Relaxed surfaces of Ti3NbAl2 (P-3m1)

Miller indices refer to the conventional cell with roughly a = 4.6 Å, c = 5.5 Å. A slab's termination, or an adsorbate's site, needn't be the most stable one. Unless it was free, the lattice is the bulk crystal's, which may come from another functional.

A (11-20) slab (8 Al, 4 Nb and 12 Ti atoms, net moment 5.4 μB), relaxed in r2SCAN:
24
Lattice="5.472 0 0 0 7.932 0 0 0 21.6493" pbc="T T F"
Al 1.295 2.557 7.292
Al 4.177 5.375 7.292
Ti 4.008 2.649 7.443
Ti 1.464 5.283 7.443
Nb 2.736 0 7.521
Ti 0 0 7.562
Ti 1.478 1.311 9.648
Ti 0 3.966 9.61
Nb 2.736 3.966 9.582
Ti 3.994 6.621 9.648
Al 4.178 1.33 9.738
Al 1.294 6.602 9.738
Al 1.294 2.636 11.912
Al 4.178 5.296 11.912
Ti 0 0 12.04
Ti 3.994 2.655 12.001
Ti 1.478 5.277 12.001
Nb 2.736 0 12.067
Ti 0 3.966 14.088
Nb 2.736 3.966 14.129
Ti 1.464 1.317 14.206
Ti 4.008 6.615 14.206
Al 4.177 1.409 14.358
Al 1.295 6.523 14.358

A (11-20) slab with H added as an adsorbate (16 Al, 1 H, 8 Nb and 24 Ti atoms, net moment 9.6 μB), relaxed in r2SCAN with the first 24 atoms held:
49
Lattice="5.472 7.932 0 -5.472 7.932 0 0 0 21.6493" pbc="T T F"
Al 1.295 2.557 6.042
Al -1.295 5.375 6.042
Al 1.295 10.489 6.042
Al -1.295 13.307 6.042
Ti -1.464 2.649 6.193
Ti 1.464 5.283 6.193
Ti -1.464 10.581 6.193
Ti 1.464 13.215 6.193
Ti 0 0 6.312
Nb -2.736 7.932 6.271
Ti 0 7.932 6.312
Nb 2.736 7.932 6.271
Nb -2.736 3.966 8.332
Nb 2.736 3.966 8.332
Ti 0 3.966 8.36
Ti -1.478 6.621 8.398
Ti 3.994 6.621 8.398
Ti -3.994 9.244 8.398
Ti 1.478 9.244 8.398
Ti 0 11.898 8.36
Al -4.178 6.602 8.488
Al 1.294 6.602 8.488
Al -1.294 9.262 8.488
Al 4.178 9.262 8.488
Al 1.29 2.633 10.669
Al -1.293 5.292 10.662
Al 1.293 10.572 10.661
Al -1.288 13.229 10.668
Ti -1.48 2.653 10.752
Ti 1.477 5.28 10.752
Ti -5.466 7.928 10.785
Nb -2.743 7.933 10.823
Ti -0.007 7.93 10.784
Nb 2.741 7.929 10.812
Ti -1.475 10.587 10.75
Ti 1.484 13.215 10.75
Ti 0.023 11.906 12.84
Nb 2.719 3.949 12.864
Ti -0.006 3.967 12.857
Ti -1.458 6.613 12.947
Ti 1.455 9.237 12.947
Nb 2.709 11.885 12.874
Ti 4.007 6.605 12.952
Ti -4.013 9.283 12.994
Al -4.175 6.543 13.102
Al 1.292 6.52 13.104
Al -1.291 9.337 13.098
Al 4.165 9.325 13.092
H 1.325 3.043 13.972

A (0001) slab (4 Al, 2 Nb and 6 Ti atoms, net moment 2.4 μB), relaxed in r2SCAN with the first 6 atoms held:
12
Lattice="4.5796 0 0 -2.2898 3.966 0 0 0 24.4476" pbc="T T F"
Ti 2.29 1.322 10.095
Al 0 2.644 10.309
Ti 0 0 11.586
Al 2.29 1.322 12.862
Ti 0 2.644 13.076
Nb 0 0 14.322
Al 2.29 1.322 7.441
Ti 0 2.644 7.606
Nb 0 0 8.762
Ti 2.29 1.322 15.543
Al 0 2.644 15.855
Ti 0 0 16.889

A (0001) slab (8 Al, 4 Nb and 12 Ti atoms, net moment 4.7 μB), relaxed in r2SCAN:
24
Lattice="4.5796 0 0 0 7.932 0 0 0 25.724" pbc="T T F"
Ti 0 7.883 7.557
Al 2.29 1.302 8.596
Al 0 5.297 8.648
Ti 0 2.645 8.914
Ti 2.29 6.59 8.901
Nb 0 0.021 10.143
Nb 2.29 3.952 10.074
Ti 0 5.25 11.342
Ti 2.29 1.36 11.357
Al 0 2.64 11.6
Al 2.29 6.616 11.601
Ti 0 0.002 12.83
Ti 2.29 3.964 12.894
Al 2.29 1.326 14.123
Al 0 5.282 14.123
Ti 0 2.606 14.367
Ti 2.29 6.648 14.382
Nb 2.29 3.945 15.581
Nb 0 0.014 15.65
Ti 2.29 1.321 16.81
Ti 0 5.308 16.823
Al 0 2.664 17.128
Al 2.29 6.601 17.076
Ti 2.29 4.015 18.167

A (11-20) slab (10 Al, 5 Nb and 15 Ti atoms, net moment 5.9 μB), relaxed in r2SCAN:
30
Lattice="5.472 0 0 0 7.932 0 0 0 23.9391" pbc="T T F"
Al 1.3 2.551 7.299
Al 4.172 5.381 7.299
Ti 4.011 2.657 7.439
Ti 1.46 5.275 7.439
Nb 2.736 0 7.514
Ti 0 0 7.563
Ti 0 3.966 9.619
Nb 2.736 3.966 9.63
Ti 1.476 1.326 9.672
Al 4.174 1.325 9.721
Al 1.298 6.607 9.721
Ti 3.996 6.606 9.672
Ti 0 0 11.97
Nb 2.736 0 11.97
Al 1.254 2.64 11.97
Ti 3.959 2.664 11.97
Ti 1.513 5.268 11.97
Al 4.218 5.292 11.97
Al 4.174 1.325 14.218
Al 1.298 6.607 14.218
Ti 1.476 1.326 14.267
Ti 0 3.966 14.32
Nb 2.736 3.966 14.309
Ti 3.996 6.606 14.267
Ti 0 0 16.377
Nb 2.736 0 16.425
Ti 4.011 2.657 16.5
Ti 1.46 5.275 16.5
Al 1.3 2.551 16.641
Al 4.172 5.381 16.641

A (10-12) slab (10 Al, 5 Nb and 15 Ti atoms, net moment 4.3 μB), relaxed in r2SCAN:
30
Lattice="4.5796 0 0 0 9.6364 0 0 0 24.3882" pbc="T T F"
Al 2.29 1.231 7.305
Ti 0 6.298 7.469
Ti 0 3.041 7.752
Nb 2.29 7.95 7.807
Al 2.29 4.894 7.89
Ti 0 0.081 8.018
Ti 2.29 2.843 9.584
Al 0 7.701 9.709
Nb 0 4.681 9.848
Ti 2.29 9.477 10.003
Ti 2.29 6.469 10.21
Al 0 1.647 10.254
Al 2.29 4.393 11.844
Ti 0 9.241 11.958
Nb 2.29 1.396 12.194
Ti 0 6.214 12.194
Ti 0 3.188 12.43
Al 2.29 8.036 12.544
Al 0 1.146 14.134
Ti 2.29 5.96 14.178
Ti 2.29 2.952 14.385
Nb 0 7.748 14.54
Al 0 4.728 14.679
Ti 2.29 9.586 14.804
Ti 0 2.711 16.371
Al 2.29 7.535 16.498
Nb 2.29 4.479 16.581
Ti 0 9.388 16.636
Ti 0 6.131 16.919
Al 2.29 1.561 17.084

A (10-13) slab (28 Al, 14 Nb and 42 Ti atoms, net moment 13.1 μB), relaxed in r2SCAN:
84
Lattice="4.5796 0 0 0 26.1921 0 0 0 26.38" pbc="T T F"
Ti 0 0.098 7.55
Ti 2.29 16.352 7.707
Ti 0 3.194 7.764
Al 2.29 1.779 7.936
Al 0 14.972 8.054
Al 2.29 7.688 8.341
Al 0 20.797 8.334
Nb 2.29 4.754 8.361
Nb 0 17.852 8.369
Ti 0 6.436 8.857
Ti 2.29 19.542 8.866
Ti 0 9.382 9.082
Ti 2.29 22.519 9.076
Ti 0 12.579 9.298
Ti 2.29 25.684 9.316
Al 2.29 11.165 9.5
Al 0 24.276 9.524
Nb 2.29 14.262 9.798
Nb 0 1.213 9.882
Al 0 4.185 10.211
Al 2.29 17.262 10.192
Ti 2.29 2.898 10.493
Ti 0 15.979 10.528
Ti 2.29 5.876 10.788
Ti 0 18.969 10.786
Ti 2.29 8.888 10.861
Ti 0 21.98 10.861
Al 0 7.597 11.319
Al 2.29 20.706 11.321
Nb 0 10.659 11.402
Nb 2.29 23.745 11.443
Al 2.29 0.585 11.796
Al 0 13.666 11.764
Ti 2.29 12.372 11.994
Ti 0 25.447 12.069
Ti 0 2.286 12.409
Ti 2.29 15.396 12.424
Ti 0 5.302 12.676
Ti 2.29 18.408 12.656
Al 2.29 4.002 13.057
Al 0 17.128 13.056
Nb 2.29 7.033 13.19
Nb 0 20.129 13.19
Al 2.29 10.064 13.323
Al 0 23.129 13.324
Ti 0 8.764 13.704
Ti 2.29 21.85 13.724
Ti 0 11.78 13.971
Ti 2.29 24.861 13.956
Ti 0 14.811 14.311
Ti 2.29 1.693 14.386
Al 0 0.4 14.616
Al 2.29 13.48 14.584
Nb 2.29 16.513 14.937
Nb 0 3.407 14.978
Al 0 6.468 15.061
Al 2.29 19.552 15.059
Ti 2.29 5.177 15.519
Ti 0 18.278 15.519
Ti 2.29 8.189 15.592
Ti 0 21.288 15.594
Ti 2.29 11.167 15.887
Ti 0 24.279 15.852
Al 0 9.881 16.169
Al 2.29 22.996 16.188
Nb 0 12.852 16.498
Nb 2.29 25.996 16.582
Al 2.29 2.9 16.88
Al 0 15.982 16.856
Ti 0 1.487 17.082
Ti 2.29 14.574 17.064
Ti 0 4.684 17.298
Ti 2.29 17.739 17.304
Ti 0 7.629 17.523
Ti 2.29 20.715 17.514
Al 2.29 6.378 18.039
Nb 2.29 9.311 18.019
Al 0 19.461 18.046
Nb 0 22.406 18.011
Al 0 25.285 18.326
Al 2.29 12.287 18.444
Ti 0 10.872 18.616
Ti 2.29 23.906 18.673
Ti 0 13.967 18.83

A (01-11) slab (8 Al, 4 Nb and 12 Ti atoms, net moment 2.6 μB), relaxed in r2SCAN with the first 10 atoms held:
24
Lattice="4.5796 0 0 -2.2898 6.7581 0 0 0 26.4287" pbc="T T F"
Ti 2.29 2.327 10.797
Ti 0 4.31 10.992
Al 2.29 4.913 12.189
Nb 2.29 0.112 12.402
Al 0 2.07 12.616
Ti 2.29 2.672 13.813
Ti 0 4.655 14.008
Ti 2.29 6.638 14.204
Al 2.29 0.482 15.4
Nb 0 2.44 15.614
Ti 0 4.699 7.439
Ti 0 0.098 7.705
Ti 2.29 1.938 7.786
Al 0 2.591 9.026
Nb 2.29 4.528 9.116
Al 0 6.485 9.395
Ti 0 0.349 10.621
Al 2.29 4.439 15.818
Ti 0 4.92 17.115
Ti 0 0.18 17.288
Ti 2.29 2.302 17.376
Al 0 2.623 18.678
Nb 2.29 4.689 18.725
Al 2.29 0.08 18.898

A (01-12) slab (10 Al, 5 Nb and 15 Ti atoms, net moment 7.1 μB), relaxed in r2SCAN:
30
Lattice="4.5796 0 0 0 9.6364 0 0 0 24.7413" pbc="T T F"
Al 0 6.666 7.411
Ti 2.29 1.717 7.532
Nb 2.29 4.882 7.93
Ti 0 0.019 7.956
Al 0 2.999 8.153
Ti 2.29 7.677 8.312
Al 2.29 0.294 9.744
Ti 0 5.162 9.666
Ti 2.29 3.256 10.008
Nb 0 8.093 10.163
Ti 0 1.366 10.544
Al 2.29 6.174 10.548
Al 0 3.606 11.932
Ti 2.29 8.439 11.96
Nb 2.29 1.711 12.371
Ti 0 6.529 12.371
Ti 2.29 4.619 12.781
Al 0 9.452 12.809
Ti 0 2.056 14.198
Al 2.29 6.885 14.193
Nb 0 4.966 14.578
Ti 2.29 0.166 14.734
Al 2.29 3.128 14.997
Ti 0 7.896 15.075
Ti 2.29 5.381 16.429
Al 0 0.423 16.588
Ti 0 3.403 16.785
Nb 2.29 8.176 16.811
Ti 2.29 1.704 17.209
Al 0 6.392 17.331

A (10-10) slab (6 Al, 3 Nb and 9 Ti atoms, net moment 0.7 μB), relaxed in r2SCAN with the first 6 atoms held:
18
Lattice="4.5796 0 0 0 5.472 0 0 0 25.356" pbc="T T F"
Ti 0 1.491 11.356
Al 0 4.196 11.356
Al 2.29 1.276 12.678
Ti 2.29 3.981 12.678
Ti 0 0 14
Nb 0 2.736 14
Ti 2.29 1.885 7.532
Al 2.29 4.578 7.59
Ti 0 3.64 8.638
Al 0 0.96 8.704
Nb 2.29 2.7 9.997
Ti 2.29 0.016 10.123
Al 2.29 4.196 15.237
Ti 2.29 1.484 15.447
Ti 0 4.028 16.536
Al 0 1.312 16.885
Nb 2.29 2.9 17.711
Ti 2.29 5.267 17.766

A (10-11) slab (8 Al, 4 Nb and 12 Ti atoms, net moment 2.4 μB), relaxed in r2SCAN with the first 10 atoms held:
24
Lattice="4.5796 0 0 2.2898 6.7581 0 0 0 26.6805" pbc="T T F"
Nb 2.29 4.318 10.941
Ti 4.58 2.534 11.281
Al 2.29 1.585 12.225
Ti 2.29 6.534 12.547
Al 4.58 4.724 12.868
Ti 2.29 3.775 13.813
Nb 4.58 1.991 14.152
Ti 2.29 0.207 14.492
Al 2.29 6.016 15.436
Ti 4.58 4.206 15.758
Ti 4.58 1.586 7.439
Nb 4.58 6.635 7.884
Ti 2.29 4.939 8.074
Al 4.58 3.881 9.011
Ti 2.29 2.087 9.329
Al 4.58 0.297 9.703
Ti 4.58 6.085 10.612
Al 2.29 2.316 16.019
Ti 4.58 1.556 17.145
Nb 4.58 6.408 17.446
Ti 2.29 4.431 17.572
Al 4.58 3.895 18.765
Ti 2.29 1.952 18.858
Al 2.29 6.597 19.101

A (11-21) slab (20 Al, 10 Nb and 30 Ti atoms, net moment 7.5 μB), relaxed in r2SCAN:
60
Lattice="7.1355 0 0 1.682 13.1879 0 0 0 25.3415" pbc="T T F"
Nb 3.771 11.746 7.733
Ti 4.467 0.139 7.923
Al 6.095 2.301 8
Ti 1.793 6.823 7.999
Al 3.451 8.952 8.016
Ti 5.784 10.471 8.497
Ti 1.37 3.836 8.582
Ti 1.173 0.853 8.932
Al 3.904 5.259 8.88
Al 8.317 11.91 8.882
Ti 5.629 7.421 8.984
Nb 3.611 2.345 9.461
Nb 7.991 8.996 9.483
Ti 6.074 3.997 10.009
Ti 3.272 10.59 10.102
Al 4.891 12.669 10.13
Al 7.659 6.119 10.157
Ti 5.61 0.986 10.542
Ti 2.953 7.594 10.512
Al 0.986 2.475 11.039
Al 5.415 9.122 11.036
Ti 2.601 4.576 11.091
Ti 7.047 11.222 11.123
Nb 5.063 6.175 11.537
Nb 2.295 12.775 11.634
Ti 3.059 1.158 12.141
Al 4.697 3.24 12.157
Ti 7.446 7.772 12.15
Al 1.951 9.826 12.249
Ti 7.135 4.769 12.648
Ti 4.41 11.366 12.693
Al 2.458 6.309 13.092
Ti 6.803 1.79 13.2
Ti 4.098 8.363 13.191
Al 6.847 12.896 13.185
Nb 2.113 3.361 13.707
Nb 6.482 9.961 13.804
Ti 4.497 4.913 14.218
Al 1.74 0.473 14.303
Al 6.129 7.013 14.305
Ti 1.808 11.56 14.251
Ti 4.252 1.962 14.799
Ti 1.455 8.541 14.83
Al 6.653 3.467 15.212
Ti 1.136 5.545 15.239
Al 3.885 10.016 15.184
Ti 5.47 12.138 15.333
Nb 6.251 0.602 15.88
Nb 3.553 7.14 15.859
Ti 1.554 2.094 16.409
Ti 5.915 8.714 16.358
Al 3.227 4.225 16.46
Al 7.641 10.877 16.462
Ti 5.76 5.665 16.845
Ti 3.038 12.3 16.759
Al 3.768 0.647 17.342
Al 0.958 7.184 17.326
Ti 2.615 9.313 17.342
Ti 5.395 2.809 17.418
Nb 0.637 4.389 17.608

A (02-21) slab (24 Al, 12 Nb and 36 Ti atoms, net moment 11.4 μB), relaxed in r2SCAN:
72
Lattice="9.1591 0 0 -2.2898 11.6404 0 0 0 25.9662" pbc="T T F"
Ti 0.001 0.391 7.729
Al -0.011 7.22 7.814
Al 4.591 7.243 7.807
Ti 2.188 2.18 8.275
Ti 6.973 2.173 8.276
Nb 2.292 9.008 8.449
Nb 6.869 9.079 8.409
Ti -0.007 4.467 8.519
Ti 4.593 4.521 8.571
Al 0.046 11.042 8.875
Al 4.538 11.03 8.869
Ti 2.294 6.522 9.166
Ti 6.863 6.525 9.183
Al 4.578 2.042 9.494
Al 0.006 2.131 9.79
Ti 0.012 8.576 10.012
Ti 4.571 8.557 10.027
Nb 2.281 3.959 10.212
Nb 6.877 3.954 10.218
Ti 2.289 11.031 10.342
Ti 6.874 11.011 10.297
Al -0.004 5.885 10.809
Al 4.582 5.862 10.868
Ti 2.33 1.365 11.098
Ti 6.836 1.367 11.094
Al 2.284 8.522 11.326
Al 6.877 8.51 11.333
Ti 4.587 3.326 11.867
Ti -0.017 3.47 11.996
Nb 4.577 10.415 12.041
Nb 0.003 10.449 12.086
Ti 2.271 5.914 12.288
Ti 6.887 5.865 12.307
Al 0.03 0.724 12.65
Al 4.558 0.658 12.729
Ti 4.579 7.834 12.987
Ti 0.001 7.86 12.979
Al 2.311 3.396 13.237
Al 6.839 3.33 13.317
Ti 2.309 9.78 13.679
Ti 6.852 9.829 13.659
Nb 4.576 5.245 13.88
Nb 0.002 5.28 13.925
Ti 6.886 0.584 13.97
Ti 2.282 0.728 14.099
Al 2.296 7.172 14.64
Al 6.862 7.184 14.633
Ti 0.033 2.687 14.873
Ti 4.54 2.689 14.868
Al -0.003 9.832 15.098
Al 4.584 9.809 15.158
Ti 2.291 4.663 15.624
Nb -0.007 0.1 15.748
Ti 6.865 4.684 15.67
Nb 4.589 0.095 15.754
Ti 0.009 7.137 15.939
Ti 4.568 7.119 15.954
Al 6.864 1.923 16.176
Al 2.291 2.012 16.472
Ti 2.286 9.172 16.8
Ti 6.876 9.169 16.783
Al 0.042 4.664 17.097
Al 4.533 4.653 17.091
Ti -0.013 11.173 17.395
Ti 4.586 11.227 17.447
Nb 2.288 6.686 17.517
Nb 6.869 6.616 17.557
Ti -0.104 1.881 17.69
Ti 4.681 1.874 17.691
Ti 6.868 3.663 18.237
Al -0.011 8.451 18.159
Al 4.591 8.474 18.152
